Relaxed structures: I-42d ZnSiAs2(101) on Pm-3m BaSnO3(110)

2 cells of ZnSiAs2(101) on 3 of BaSnO3(110), with [010] along [1-10]; the film is strained by +4.3% and +1.0% in the plane and −1.7% along its normal. The learned potential PET-MAD placed the film on the substrate, for up to three pairs of terminations. DFT then relaxed up to 6 Å on each side of the interface, with the rest of the substrate held and the rest of the film rigid, and the same atoms of each slab alone.

The interface (40 As, 21 Ba, 63 O, 20 Si, 21 Sn and 20 Zn atoms), relaxed in r2SCAN+rVV10:
185
Lattice="0 5.8312 0 -12.3698 0 0 0 0 60.48" pbc="T T F"
O -10.307 4.471 7.614
O -6.184 4.471 7.614
O -2.061 4.471 7.614
Ba -8.245 5.684 8.622
Ba -4.122 5.684 8.622
Ba 0.001 5.684 8.622
O -8.245 2.621 8.766
O -4.122 2.621 8.766
O 0.001 2.621 8.766
Sn -10.307 2.974 8.863
Sn -6.183 2.974 8.863
Sn -2.06 2.974 8.863
O -10.308 1.304 10.062
O -6.185 1.304 10.062
O -2.061 1.304 10.062
O -10.312 4.23 10.434
O -6.188 4.23 10.434
O -2.065 4.23 10.434
O -8.247 0.017 11.693
O -4.124 0.017 11.693
O -0.001 0.017 11.693
Ba -8.249 2.889 11.744
Ba -4.126 2.889 11.744
Ba -0.003 2.889 11.744
Sn -10.309 5.826 11.697
Sn -6.185 5.826 11.697
Sn -2.062 5.826 11.697
O -10.308 1.458 13.166
O -6.185 1.458 13.166
O -2.062 1.458 13.166
O -10.308 4.373 13.166
O -6.185 4.373 13.166
O -2.062 4.373 13.166
Ba -8.246 0 14.624
Ba -4.123 0 14.624
Ba 0 0 14.624
Sn -10.308 2.916 14.624
O -8.246 2.916 14.624
Sn -6.185 2.916 14.624
O -4.123 2.916 14.624
Sn -2.062 2.916 14.624
O 0 2.916 14.624
O -10.308 1.458 16.082
O -6.185 1.458 16.082
O -2.062 1.458 16.082
O -10.308 4.373 16.082
O -6.185 4.373 16.082
O -2.062 4.373 16.082
Sn -10.308 0 17.54
O -8.246 0 17.54
Sn -6.185 0 17.54
O -4.123 0 17.54
Sn -2.062 0 17.54
O 0 0 17.54
Ba -8.246 2.916 17.54
Ba -4.123 2.916 17.54
Ba 0 2.916 17.54
O -10.308 1.458 18.997
O -6.185 1.458 18.997
O -2.062 1.458 18.997
O -10.308 4.373 18.997
O -6.185 4.373 18.997
O -2.062 4.373 18.997
Ba -8.246 0 20.455
Ba -4.123 0 20.455
Ba 0 0 20.455
Sn -10.308 2.916 20.455
O -8.246 2.916 20.455
Sn -6.185 2.916 20.455
O -4.123 2.916 20.455
Sn -2.062 2.916 20.455
O 0 2.916 20.455
O -10.308 1.458 21.913
O -6.185 1.458 21.913
O -2.062 1.458 21.913
O -10.308 4.373 21.913
O -6.185 4.373 21.913
O -2.062 4.373 21.913
O -4.096 0.045 23.319
Ba -8.271 2.921 23.271
Ba -4.042 2.891 23.333
O -8.229 0.018 23.422
Sn -2.068 0.002 23.417
Ba -0.006 2.898 23.394
Sn -10.322 5.818 23.376
Sn -6.149 5.817 23.351
O -0.026 5.8 23.398
O -5.983 4.251 24.619
O -10.331 4.27 24.69
O -2.037 1.418 24.94
O -6.091 1.203 25.036
O -10.404 1.323 24.96
O -2.154 4.43 25.004
O -8.191 2.885 25.881
Sn -6.152 2.916 26.072
O -0.023 2.912 26.231
Sn -10.257 2.952 26.253
Ba -8.29 5.77 26.255
O -4.09 2.661 26.363
Sn -2.06 2.928 26.384
Ba -12.363 5.814 26.404
Ba -4.155 5.727 26.556
O -6.239 4.296 27.439
O -10.376 4.584 27.45
O -2.3 4.32 28.117
As -9.145 2.109 28.704
Zn -7.428 3.702 28.856
Zn -10.881 3.769 29.191
As -0.5 2.242 29.373
Si -2.294 3.75 29.705
As -6.575 5.634 29.949
As -4.28 2.498 30.342
Si -8.594 0.798 30.521
As -10.507 5.342 30.956
Si -0.014 0.89 31.278
Si -6.006 3.818 31.369
As -1.839 5.243 31.619
As -7.905 2.449 32.086
Zn -3.633 1.036 32.299
Zn -9.904 3.721 32.666
As -11.797 2.263 33.149
As -5.401 5.224 33.168
Zn -1.258 3.884 33.659
Zn -7.299 0.816 33.805
As -3.081 2.37 34.414
As -9.266 5.286 34.414
Si -11.105 0.894 34.968
Si -4.92 3.809 34.968
As -6.796 2.449 35.575
As -0.611 5.364 35.575
Si -2.477 0.897 36.188
Si -8.662 3.812 36.188
As -10.493 2.362 36.743
As -4.309 5.278 36.743
Zn -6.206 0.896 37.408
Zn -0.021 3.812 37.408
As -1.879 2.284 38.022
As -8.064 5.2 38.022
Zn -9.934 0.889 38.635
Zn -3.749 3.804 38.635
As -5.657 2.37 39.305
As -11.842 5.286 39.305
Si -1.311 0.894 39.859
Si -7.496 3.809 39.859
As -9.373 2.449 40.466
As -3.188 5.364 40.466
Si -5.054 0.897 41.079
Si -11.239 3.812 41.079
As -0.7 2.362 41.633
As -6.885 5.278 41.633
Zn -8.782 0.896 42.299
Zn -2.597 3.812 42.299
As -4.455 2.284 42.912
As -10.64 5.2 42.912
Zn -0.14 0.889 43.525
Zn -6.325 3.804 43.525
As -8.234 2.37 44.195
As -2.049 5.286 44.195
Si -3.888 0.894 44.749
Si -10.073 3.809 44.749
As -11.949 2.449 45.357
As -5.764 5.364 45.357
Si -7.63 0.897 45.969
Si -1.445 3.812 45.969
As -3.277 2.362 46.524
As -9.462 5.278 46.524
Zn -11.359 0.896 47.19
Zn -5.174 3.812 47.19
As -7.016 2.293 47.781
As -0.839 5.18 47.812
Zn -2.711 0.879 48.402
Zn -8.792 3.878 48.458
As -10.736 2.434 49.036
As -4.621 5.279 49.044
Si -6.443 0.942 49.633
Si -0.254 3.783 49.657
As -2.125 2.443 50.227
Si -10.262 0.579 50.328
As -8.222 5.36 50.435
Si -4.004 3.834 50.864
As -5.953 2.51 51.4
As -11.865 5.145 51.456
Zn -1.652 0.464 51.592
Zn -4.639 0.812 52.307
As -3.237 4.889 52.831

The strained slab of I-42d ZnSiAs2(101) alone (40 As, 20 Si and 20 Zn atoms), relaxed in r2SCAN+rVV10:
80
Lattice="0 5.8312 0 -12.3698 0 0 0 0 38.4" pbc="T T F"
As -9.203 1.936 6.824
Zn -7.801 3.699 7.334
Zn -10.78 3.332 8.088
As -0.579 2.198 8.231
As -6.502 5.407 8.265
Si -8.451 0.899 8.802
As -4.223 2.438 9.232
Si -2.169 3.46 9.39
As -10.316 5.331 9.422
Si -12.177 0.835 10.016
Si -6.022 3.833 10.024
As -7.835 2.343 10.621
As -1.706 5.34 10.633
Zn -3.666 0.941 11.199
Zn -9.737 3.776 11.261
As -11.604 2.231 11.851
As -5.44 5.179 11.88
Zn -7.284 0.868 12.484
Zn -1.09 3.759 12.493
As -2.998 2.345 13.143
As -9.182 5.26 13.143
Si -11.022 0.868 13.697
Si -4.837 3.784 13.697
As -6.713 2.423 14.304
As -0.528 5.339 14.304
Si -2.394 0.871 14.917
Si -8.579 3.787 14.917
As -10.41 2.337 15.472
As -4.226 5.252 15.472
Zn -6.122 0.871 16.137
Zn -12.307 3.787 16.137
As -1.796 2.259 16.751
As -7.981 5.175 16.751
Zn -9.851 0.863 17.363
Zn -3.666 3.779 17.363
As -5.574 2.345 18.034
As -11.759 5.26 18.034
Si -1.228 0.868 18.588
Si -7.413 3.784 18.588
As -9.29 2.423 19.195
As -3.105 5.339 19.195
Si -4.971 0.871 19.808
Si -11.155 3.787 19.808
As -0.617 2.337 20.362
As -6.802 5.252 20.362
Zn -8.699 0.871 21.028
Zn -2.514 3.787 21.028
As -4.372 2.259 21.641
As -10.557 5.175 21.641
Zn -0.057 0.863 22.254
Zn -6.242 3.779 22.254
As -8.151 2.345 22.924
As -1.966 5.26 22.924
Si -3.805 0.868 23.478
Si -9.99 3.784 23.478
As -11.866 2.423 24.085
As -5.681 5.339 24.085
Si -7.547 0.871 24.698
Si -1.362 3.787 24.698
As -3.194 2.337 25.253
As -9.379 5.252 25.253
Zn -11.275 0.871 25.918
Zn -5.091 3.787 25.918
As -6.933 2.267 26.51
As -0.756 5.154 26.541
Zn -2.627 0.854 27.13
Zn -8.709 3.852 27.187
As -10.653 2.408 27.765
As -4.538 5.254 27.773
Si -6.36 0.916 28.362
Si -0.171 3.758 28.386
As -2.042 2.418 28.955
Si -10.179 0.554 29.057
As -8.139 5.335 29.163
Si -3.921 3.809 29.593
As -5.87 2.484 30.129
As -11.782 5.12 30.185
Zn -1.569 0.439 30.32
Zn -4.556 0.787 31.036
As -3.154 4.864 31.559
